Relaxed structures: Ru(0001) on ZrC(001) (rock salt structure)

The metal film is strained to fit the substrate, and the learned potential PET-MAD placed it. DFT then relaxed the substrate's upper half and the film's two nearest planes, with the rest of the film rigid.

The substrate's slab alone (32 C and 32 Zr atoms), relaxed in r2SCAN+rVV10:
64
Lattice="3.3255 3.3255 0 -13.3021 13.3021 0 0 0 26.7457" pbc="T T F"
C 0 3.325 5.5
C 3.326 3.325 5.5
C -3.325 6.65 5.5
C -6.651 6.65 5.5
C 0 6.65 5.5
C -9.976 9.976 5.5
C -6.651 9.976 5.5
C -9.976 13.301 5.5
Zr -1.663 1.663 5.564
Zr 1.663 1.663 5.564
Zr -4.988 4.988 5.564
Zr -1.663 4.988 5.564
Zr -8.314 8.314 5.564
Zr -4.988 8.314 5.564
Zr -11.639 11.639 5.564
Zr -8.314 11.639 5.564
Zr 0 0 7.835
C -1.663 1.663 7.835
C 1.663 1.663 7.835
Zr -3.325 3.325 7.835
Zr 0 3.325 7.835
C -4.988 4.988 7.835
C -1.663 4.988 7.835
Zr -6.651 6.651 7.835
Zr -3.325 6.651 7.835
C -8.314 8.314 7.835
C -4.988 8.314 7.835
Zr -9.977 9.977 7.835
Zr -6.651 9.977 7.835
C -11.639 11.639 7.835
C -8.314 11.639 7.835
Zr -9.977 13.302 7.835
C 0 0 10.193
Zr -1.663 1.663 10.166
Zr 1.663 1.663 10.166
C -3.325 3.325 10.193
C 0 3.326 10.193
Zr -4.988 4.988 10.166
Zr -1.663 4.988 10.166
C -6.651 6.651 10.193
C -3.325 6.651 10.193
Zr -8.314 8.314 10.166
Zr -4.988 8.314 10.166
C -9.976 9.976 10.193
C -6.651 9.976 10.193
Zr -11.639 11.639 10.166
Zr -8.314 11.639 10.166
C -9.976 13.302 10.193
Zr 0 0 12.448
Zr -3.326 3.326 12.448
Zr 0 3.326 12.448
Zr -6.651 6.651 12.448
Zr -3.326 6.651 12.448
Zr -9.977 9.977 12.448
Zr -6.651 9.977 12.448
Zr -9.977 13.302 12.448
C -1.663 1.663 12.507
C 1.663 1.663 12.507
C -4.988 4.988 12.507
C -1.663 4.989 12.507
C -8.314 8.314 12.506
C -4.988 8.314 12.506
C -11.639 11.64 12.507
C -8.314 11.64 12.506

The strained film alone (56 Ru atoms), relaxed in r2SCAN+rVV10:
56
Lattice="3.3255 3.3255 0 -13.3021 13.3021 0 0 0 26.7457" pbc="T T F"
Ru 0.108 2.124 14.771
Ru 2.721 2.836 14.771
Ru -1.792 4.024 14.771
Ru 0.821 4.737 14.771
Ru -3.693 5.924 14.771
Ru -1.08 6.637 14.771
Ru -5.593 7.825 14.771
Ru -2.98 8.537 14.771
Ru -7.493 9.725 14.771
Ru -4.88 10.438 14.771
Ru -9.393 11.625 14.771
Ru -6.781 12.338 14.771
Ru -11.294 13.525 14.771
Ru -8.681 14.238 14.771
Ru -0.996 1.019 16.824
Ru 1.617 1.732 16.824
Ru -2.896 2.92 16.824
Ru -0.283 3.632 16.824
Ru -4.797 4.82 16.824
Ru -2.184 5.533 16.824
Ru -6.697 6.72 16.824
Ru -4.084 7.433 16.824
Ru -8.597 8.621 16.824
Ru -5.984 9.333 16.824
Ru -10.497 10.521 16.824
Ru -7.885 11.233 16.824
Ru -12.398 12.421 16.824
Ru -9.785 13.134 16.824
Ru 0.114 2.13 18.943
Ru 2.727 2.842 18.943
Ru -1.786 4.03 18.943
Ru 0.826 4.742 18.943
Ru -3.687 5.93 18.943
Ru -1.074 6.643 18.943
Ru -5.587 7.83 18.943
Ru -2.974 8.543 18.943
Ru -7.487 9.731 18.943
Ru -4.874 10.443 18.943
Ru -9.388 11.631 18.943
Ru -6.775 12.344 18.943
Ru -11.288 13.531 18.943
Ru -8.675 14.244 18.943
Ru -0.995 1.021 21.071
Ru 1.618 1.733 21.071
Ru -2.895 2.921 21.071
Ru -0.282 3.634 21.071
Ru -4.795 4.822 21.071
Ru -2.182 5.534 21.071
Ru -6.696 6.722 21.071
Ru -4.083 7.434 21.071
Ru -8.596 8.622 21.071
Ru -5.983 9.335 21.071
Ru -10.496 10.522 21.071
Ru -7.883 11.235 21.071
Ru -12.396 12.423 21.071
Ru -9.784 13.135 21.071
